Relaxed crystal structures

InIr3S6 (I41/amd), relaxed in r2SCAN+rVV10:
{"group": "I4_1/amd", "origin": 2, "cell": {"a": 7.192, "c": 30.241}, "sites": [["Ir", "8c", 0, 0, 0], ["Ir", "16h", 0, 0.9949, 0.3327], ["In", "8e", 0, 0.25, 0.2066], ["S", "16h", 0, 0.961, 0.2559], ["S", "16h", 0, 0.0304, 0.0795], ["S", "16h", 0, 0.0361, 0.4107]]}

InIrS3 (R-3), relaxed in r2SCAN+rVV10:
{"group": "R-3", "cell": {"a": 6.273, "c": 16.841}, "sites": [["In", "6c", 0, 0, 0.3694], ["Ir", "6c", 0, 0, 0.157], ["S", "18f", 0.3106, 0.0331, 0.2448]]}

InIr2S4 (Fd-3m), relaxed in r2SCAN+rVV10:
{"group": "Fd-3m", "origin": 2, "cell": {"a": 10.347}, "sites": [["In", "8a", 0.125, 0.125, 0.125], ["Ir", "16d", 0.5, 0.5, 0.5], ["S", "32e", 0.271, 0.271, 0.271]]}

InIrS3 (I41/amd), relaxed in r2SCAN+rVV10:
{"group": "I4_1/amd", "origin": 2, "cell": {"a": 7.403, "c": 30.207}, "sites": [["In", "8c", 0, 0, 0], ["Ir", "16h", 0, 0.9976, 0.3337], ["In", "8e", 0, 0.25, 0.2031], ["S", "16h", 0, 0.9919, 0.2555], ["S", "16h", 0, 0.0434, 0.085], ["S", "16h", 0, 0.0415, 0.4106]]}

InIrS3 (I41/amd), relaxed in PBEsol:
{"group": "I4_1/amd", "origin": 2, "cell": {"a": 7.401, "c": 30.207}, "sites": [["In", "8c", 0, 0, 0], ["Ir", "16h", 0, 0.9981, 0.3337], ["In", "8e", 0, 0.25, 0.2033], ["S", "16h", 0, 0.9916, 0.2561], ["S", "16h", 0, 0.0476, 0.0849], ["S", "16h", 0, 0.0443, 0.4102]]}

In3Ir5S12 (C2/c), relaxed in r2SCAN+rVV10:
{"group": "C2/c", "cell": {"a": 10.33, "b": 10.338, "c": 15.943, "beta": 108.98}, "sites": [["In", "4a", 0, 0, 0], ["In", "8f", 0.6676, 0.1216, 0.5902], ["Ir", "4d", 0.75, 0.25, 0], ["Ir", "8f", 0.6669, 0.9963, 0.3344], ["Ir", "8f", 0.4124, 0.25, 0.3332], ["S", "8f", 0.7468, 0.9775, 0.4896], ["S", "8f", 0.472, 0.2515, 0.4883], ["S", "8f", 0.8938, 0.0213, 0.8303], ["S", "8f", 0.6862, 0.2333, 0.8403], ["S", "8f", 0.5706, 0.0193, 0.1801], ["S", "8f", 0.358, 0.2301, 0.1769]]}

InIr3S6 (Pc), no spin, relaxed in r2SCAN+rVV10:
{"group": "Pc", "cell": {"a": 8.818, "b": 6.132, "c": 6.255, "beta": 90.81}, "sites": [["In", "2a", 0.115, 0.2505, 0.02], ["Ir", "2a", 0.8748, 0.2483, 0.4632], ["Ir", "2a", 0.3966, 0.7525, 0.0175], ["Ir", "2a", 0.6008, 0.7481, 0.4599], ["S", "2a", 0.1423, 0.3631, 0.4105], ["S", "2a", 0.8303, 0.3992, 0.1013], ["S", "2a", 0.3628, 0.9002, 0.3647], ["S", "2a", 0.6452, 0.8881, 0.096], ["S", "2a", 0.9734, 0.9583, 0.242], ["S", "2a", 0.494, 0.4554, 0.2386]]}

In3Ir5S12 (Imma), relaxed in r2SCAN+rVV10:
{"group": "Imma", "cell": {"a": 7.301, "b": 7.289, "c": 30.248}, "sites": [["In", "4a", 0, 0, 0], ["In", "4e", 0, 0.25, 0.2065], ["In", "4e", 0, 0.25, 0.5468], ["Ir", "4d", 0.25, 0.25, 0.75], ["Ir", "8h", 0, 0.9949, 0.3312], ["Ir", "8i", 0.2474, 0.25, 0.0851], ["S", "8h", 0, 0.9577, 0.2544], ["S", "8h", 0, 0.0373, 0.0852], ["S", "8h", 0, 0.0384, 0.4084], ["S", "8i", 0.2459, 0.25, 0.0073], ["S", "8i", 0.2865, 0.25, 0.8291], ["S", "8i", 0.2891, 0.25, 0.1627]]}

In3Ir5S12 (C2/c), no spin, relaxed in r2SCAN+rVV10:
{"group": "C2/c", "cell": {"a": 10.174, "b": 10.185, "c": 16.069, "beta": 110.44}, "sites": [["In", "4e", 0, 0.1179, 0.25], ["In", "8f", 0.6483, 0.1075, 0.574], ["Ir", "4d", 0.75, 0.25, 0], ["Ir", "8f", 0.6694, 1.0087, 0.3351], ["Ir", "8f", 0.4179, 0.2592, 0.3339], ["S", "8f", 0.7664, 0.9831, 0.4926], ["S", "8f", 0.4788, 0.2703, 0.4916], ["S", "8f", 0.907, 0.0092, 0.8462], ["S", "8f", 0.6913, 0.2234, 0.8447], ["S", "8f", 0.5697, 0.0284, 0.1792], ["S", "8f", 0.3528, 0.2434, 0.176]]}

In3Ir5S12 (Cc), relaxed in r2SCAN+rVV10:
{"group": "Cc", "cell": {"a": 10.246, "b": 10.247, "c": 16.116, "beta": 108.26}, "sites": [["In", "4a", 0.673, 0.9828, 0.3346], ["In", "4a", 0.6644, 0.1256, 0.5948], ["In", "4a", 0.3223, 0.8761, 0.4216], ["Ir", "4a", -0.0046, 0.0035, 0.0089], ["Ir", "4a", 0.7448, 0.2546, 0.0094], ["Ir", "4a", 0.3185, 0.0004, 0.6722], ["Ir", "4a", 0.4135, 0.247, 0.3443], ["Ir", "4a", 0.5749, 0.7434, 0.671], ["S", "4a", 0.7634, 0.9773, 0.5062], ["S", "4a", 0.2286, 0.017, 0.5213], ["S", "4a", 0.4701, 0.2665, 0.497], ["S", "4a", 0.5182, 0.7265, 0.519], ["S", "4a", 0.9253, 0.0215, 0.8513], ["S", "4a", 0.0849, 0.987, 0.1655], ["S", "4a", 0.6859, 0.2615, 0.8521], ["S", "4a", 0.3021, 0.7695, 0.165], ["S", "4a", 0.5504, 0.0232, 0.1701], ["S", "4a", 0.4128, 0.9847, 0.8275], ["S", "4a", 0.3501, 0.2324, 0.1885], ["S", "4a", 0.6361, 0.7605, 0.8264]]}

In7Ir9S24 (C2/m), relaxed in r2SCAN+rVV10:
{"group": "C2/m", "cell": {"a": 31.069, "b": 7.341, "c": 7.373, "beta": 103.62}, "sites": [["In", "2a", 0, 0, 0], ["In", "4f", 0.25, 0.25, 0.5], ["In", "4i", 0.2032, 0, 0.9544], ["In", "4i", 0.5452, 0, 0.3012], ["Ir", "2c", 0, 0, 0.5], ["Ir", "4i", 0.3341, 0, 0.3365], ["Ir", "4i", 0.3347, 0, 0.8321], ["Ir", "8j", 0.0823, 0.2463, 0.8282], ["S", "4i", 0.256, 0, 0.2629], ["S", "4i", 0.2566, 0, 0.7512], ["S", "4i", 0.411, 0, 0.371], ["S", "4i", 0.4126, 0, 0.9531], ["S", "4i", 0.0846, 0, 0.0387], ["S", "4i", 0.0795, 0, 0.615], ["S", "8j", 0.0048, 0.2242, 0.7341], ["S", "8j", 0.8352, 0.2909, 0.5851], ["S", "8j", 0.1595, 0.2903, 0.9089]]}

In7Ir9S24 (C2/m), relaxed in r2SCAN+rVV10:
{"group": "C2/m", "cell": {"a": 31.655, "b": 7.26, "c": 7.336, "beta": 104.01}, "sites": [["In", "2a", 0, 0, 0], ["In", "4i", 0.3363, 0, 0.3705], ["In", "4i", 0.205, 0, 0.9619], ["In", "4i", 0.5436, 0, 0.2944], ["Ir", "2c", 0, 0, 0.5], ["Ir", "4f", 0.25, 0.25, 0.5], ["Ir", "4i", 0.3319, 0, 0.836], ["Ir", "8j", 0.0821, 0.2447, 0.8335], ["S", "4i", 0.2519, 0, 0.293], ["S", "4i", 0.2554, 0, 0.7186], ["S", "4i", 0.4171, 0, 0.3728], ["S", "4i", 0.4102, 0, 0.946], ["S", "4i", 0.0833, 0, 0.048], ["S", "4i", 0.0782, 0, 0.616], ["S", "8j", 0.0059, 0.2256, 0.7377], ["S", "8j", 0.8282, 0.2624, 0.6102], ["S", "8j", 0.1592, 0.2783, 0.9147]]}

In7Ir9S24 (C2/m), no spin, relaxed in r2SCAN+rVV10:
{"group": "C2/m", "cell": {"a": 31.577, "b": 7.267, "c": 7.339, "beta": 104.01}, "sites": [["Ir", "2a", 0, 0, 0], ["In", "4i", 0.3377, 0, 0.3719], ["In", "4i", 0.2052, 0, 0.9608], ["In", "4i", 0.5432, 0, 0.2817], ["In", "2c", 0, 0, 0.5], ["Ir", "4f", 0.25, 0.25, 0.5], ["Ir", "4i", 0.3315, 0, 0.836], ["Ir", "8j", 0.0821, 0.2448, 0.842], ["S", "4i", 0.2524, 0, 0.2929], ["S", "4i", 0.2548, 0, 0.7173], ["S", "4i", 0.4202, 0, 0.3743], ["S", "4i", 0.4088, 0, 0.9434], ["S", "4i", 0.0789, 0, 0.0525], ["S", "4i", 0.0829, 0, 0.6306], ["S", "8j", 0.0059, 0.2253, 0.7794], ["S", "8j", 0.8284, 0.263, 0.6106], ["S", "8j", 0.1593, 0.2788, 0.9153]]}

In7Ir9S24 (R3), relaxed in r2SCAN+rVV10:
{"group": "R3", "cell": {"a": 12.495, "c": 16.579}, "sites": [["Ir", "3a", 0, 0, 0.352], ["In", "9b", 0.4992, -0.0006, 0.3671], ["In", "3a", 0, 0, 0.6248], ["In", "9b", 0.4975, -0.0017, 0.6285], ["Ir", "3a", 0, 0, 0.154], ["Ir", "9b", 0.498, -0.0048, 0.152], ["Ir", "3a", 0, 0, 0.8381], ["Ir", "9b", 0.5017, 0.003, 0.8409], ["S", "9b", 0.8499, 0.9855, 0.2462], ["S", "9b", 0.3453, 0.982, 0.2413], ["S", "9b", 0.8457, 0.484, 0.2399], ["S", "9b", 0.3448, 0.4831, 0.2427], ["S", "9b", 0.1576, 0.0185, 0.7498], ["S", "9b", 0.6545, 0.0154, 0.7514], ["S", "9b", 0.1534, 0.5148, 0.7521], ["S", "9b", 0.6539, 0.5, 0.7492]]}
